Relaxed point defects in MgHgSeS (R3m)

Each is one defect in a periodic cell, named by the atoms that it adds and removes. Nearby atoms may have rearranged, and its site needn't be the most stable one. Unless it was free, the lattice is the bulk crystal's, which may come from another functional.

One interstitial F atom (FHg12Mg12S12Se12, charge +1), loosely relaxed in r2SCAN+rVV10:
49
Lattice="-8.3446 2.4089 -6.807 -2.0862 -8.4311 -6.807 -10.4308 1.2044 6.807" pbc="T T T"
Hg -10.276 -3.4 -10.386
Se -12.337 -4.829 -9.378
Se -16.44 -5.074 -9.309
Se -8.436 -4.87 -9.22
Mg -12.739 -4.917 -6.866
Mg -4.281 -4.924 -6.773
Mg -6.404 -1.252 -6.775
Mg -10.542 -1.241 -6.823
Mg -8.494 2.335 -6.753
Mg -16.823 -4.911 -6.741
Mg -8.487 -4.908 -6.637
S -12.642 -2.498 -6.288
S -6.39 -6.122 -6.156
S -8.493 -2.485 -6.155
S -16.823 -2.493 -6.107
S -10.569 1.121 -6.119
S -10.814 -6.256 -5.964
Se -11.837 -6.8 -3.901
Hg -14.504 -6.012 -3.756
Hg -12.716 -2.427 -3.787
Hg -14.728 1.022 -3.784
Hg -6.035 -6.095 -3.644
Hg -4.277 -2.483 -3.647
Hg -8.283 -2.192 -3.641
Hg -10.479 1.183 -3.587
Hg -6.025 1.231 -3.597
Hg -16.773 -2.453 -3.502
Hg -9.624 -5.559 -2.745
Se -14.645 -3.704 -2.554
Se -6.366 -3.685 -2.612
Se -2.033 -3.404 -2.59
Se -12.605 -0.051 -2.633
Se -3.998 -0.069 -2.597
Se -16.809 0.01 -2.554
Se -8.277 0.151 -2.573
Se -10.519 -3.271 -2.491
Mg -8.533 -0.162 -0.06
Mg -12.708 -0.123 -0.053
Mg -6.409 -3.711 -0.036
Mg -4.257 -0.088 -0.019
Mg -10.571 -3.687 0.079
S -10.619 -1.292 0.546
S -6.39 -1.287 0.521
S -12.686 2.277 0.534
S -14.778 -1.307 0.609
S -12.624 -4.888 0.7
S -16.815 2.352 0.676
Hg -10.361 -1.047 3.067
F -10.698 1.154 5.019

One interstitial F atom (FHg12Mg12S12Se12, atomic moments summing to 0.7 μB), loosely relaxed in r2SCAN+rVV10:
49
Lattice="-8.3446 2.4089 -6.807 -2.0862 -8.4311 -6.807 -10.4308 1.2044 6.807" pbc="T T T"
Hg -10.399 -3.562 -10.412
Se -12.475 -4.82 -9.355
Se -8.322 -4.804 -9.41
Mg -8.323 -4.807 -6.853
Mg -4.186 -4.854 -6.808
Mg -16.784 -4.814 -6.838
Mg -12.57 -4.833 -6.799
Mg -10.461 -1.16 -6.756
Mg -6.301 -1.2 -6.811
Mg -8.541 2.3 -6.541
S -14.7 -6.024 -6.305
S -10.418 -6.014 -6.307
S -6.272 -6.049 -6.198
S -16.72 -2.423 -6.188
S -12.55 -2.427 -6.217
S -8.376 -2.41 -6.197
S -10.607 1.1 -5.823
Hg -10.085 -5.833 -3.786
Hg -14.722 -6.007 -3.733
Hg -6.165 -6.042 -3.656
Hg -12.527 -2.458 -3.696
Hg -8.324 -2.325 -3.653
Hg -14.652 1.211 -3.693
Hg -16.641 -2.382 -3.626
Hg -4.226 -2.436 -3.618
Hg -6.21 1.207 -3.617
Hg -10.596 1.105 -3.278
Se -8.306 -7.248 -2.599
Se -14.604 -3.664 -2.58
Se -10.43 -3.577 -2.598
Se -6.313 -3.643 -2.577
Se -16.742 0.025 -2.583
Se -2.11 -3.572 -2.543
Se -12.722 -0.125 -2.496
Se -8.325 0.029 -2.547
Se -4.16 -0.039 -2.545
Mg -10.478 -3.691 -0.031
Mg -6.295 -3.631 -0.008
Mg -8.384 -0.036 0.009
Mg -12.589 -0.036 0.052
Mg -4.147 -0.05 0.051
S -10.485 -1.281 0.498
S -12.553 -4.873 0.637
S -14.673 -1.242 0.642
S -6.291 -1.221 0.592
S -16.761 2.407 0.628
Hg -10.478 -1.308 3.069
Se -10.287 1.289 3.419
F -11.338 0.702 5.426

One interstitial F atom (FHg24Mg24S24Se24, charge -1), relaxed in r2SCAN+rVV10:
97
Lattice="12.5169 7.2266 0 12.5169 -7.2266 0 -4.1723 4.8178 -13.6141" pbc="T T T"
S 12.654 0.079 -13.154
S 8.177 7.307 -13.153
S 16.675 7.041 -13.147
S 8.415 0.043 -13.02
S 2.069 3.501 -13.007
S 6.251 3.501 -13.015
S -2.007 3.647 -13.01
S 10.328 3.653 -13.014
S 12.421 7.272 -13.029
S 14.375 3.729 -12.911
S 18.977 3.729 -12.915
S 4.155 6.968 -12.929
Hg 4.163 -0.06 -10.662
Hg 12.535 0.023 -10.669
Hg 8.299 7.241 -10.669
Hg 8.343 -0.021 -10.457
Hg 6.236 3.601 -10.45
Hg 10.45 3.641 -10.452
Hg 12.52 7.212 -10.47
Hg -2.08 3.617 -10.445
Hg 2.126 3.634 -10.443
Hg 14.551 3.631 -10.388
Hg 18.85 3.647 -10.391
Hg 4.158 7.174 -10.408
Se 10.373 6.071 -9.46
Se 6.222 -1.154 -9.387
Se 10.482 -1.176 -9.445
Se 4.171 2.322 -9.439
Se 0.018 2.405 -9.403
Se 8.351 2.404 -9.415
Se 12.481 2.353 -9.388
Se 16.698 2.411 -9.448
Se 2.012 6.036 -9.391
Se 6.301 6.016 -9.416
Se 14.623 6.065 -9.388
Se 8.383 9.574 -9.392
Mg 10.43 -1.212 -6.874
Mg 4.172 2.397 -6.866
Mg 8.333 2.392 -6.859
Mg 16.676 2.404 -6.884
Mg 6.256 6.016 -6.86
Mg 10.421 6.024 -6.89
Mg 6.243 -1.202 -6.826
Mg 14.576 -1.208 -6.831
Mg -0.002 2.402 -6.843
Mg 12.493 2.393 -6.829
Mg 20.863 2.381 -6.832
Mg 14.605 6.032 -6.828
S 4.16 4.815 -6.253
S 8.344 4.808 -6.292
S 12.507 4.819 -6.255
S 8.34 -2.422 -6.247
S 12.5 -2.419 -6.203
S 2.088 1.21 -6.201
S 6.251 1.201 -6.205
S 10.411 1.184 -6.213
S 14.592 1.205 -6.22
S 18.757 1.197 -6.235
S 16.68 4.806 -6.216
S 10.437 8.416 -6.213
Hg 8.351 -2.398 -3.693
Hg 16.686 -2.414 -3.692
Hg 10.42 1.192 -3.656
Hg 14.619 1.204 -3.66
Hg 18.771 1.2 -3.676
Hg 22.951 1.179 -3.654
Hg 8.357 4.813 -3.743
Hg 12.5 4.819 -3.698
Hg 16.687 4.8 -3.652
Hg 12.491 -2.41 -3.643
Hg 2.086 1.214 -3.646
Hg 6.252 1.217 -3.643
Se 6.264 3.634 -2.655
Se 10.425 3.613 -2.65
Se 10.413 -3.632 -2.604
Se 14.6 -3.596 -2.604
Se 4.174 -0.012 -2.601
Se 8.334 -0.018 -2.59
Se 12.515 0.003 -2.602
Se 16.684 -0.007 -2.598
Se 20.851 -0.018 -2.649
Se 14.582 3.621 -2.611
Se 18.783 3.606 -2.613
Se 12.529 7.216 -2.592
F 8.332 4.812 -0.4
Mg 20.847 -0.427 -0.076
Mg 6.607 3.818 -0.08
Mg 10.055 3.815 -0.079
Mg 10.42 -3.724 -0.03
Mg 14.672 -3.566 -0.029
Mg 8.331 -0.165 -0.009
Mg 4.25 0.034 -0.027
Mg 12.413 0.038 -0.029
Mg 0.119 0.06 -0.01
Mg 16.548 0.062 -0.015
Mg 18.761 3.505 -0.037
Mg 14.503 3.659 -0.035
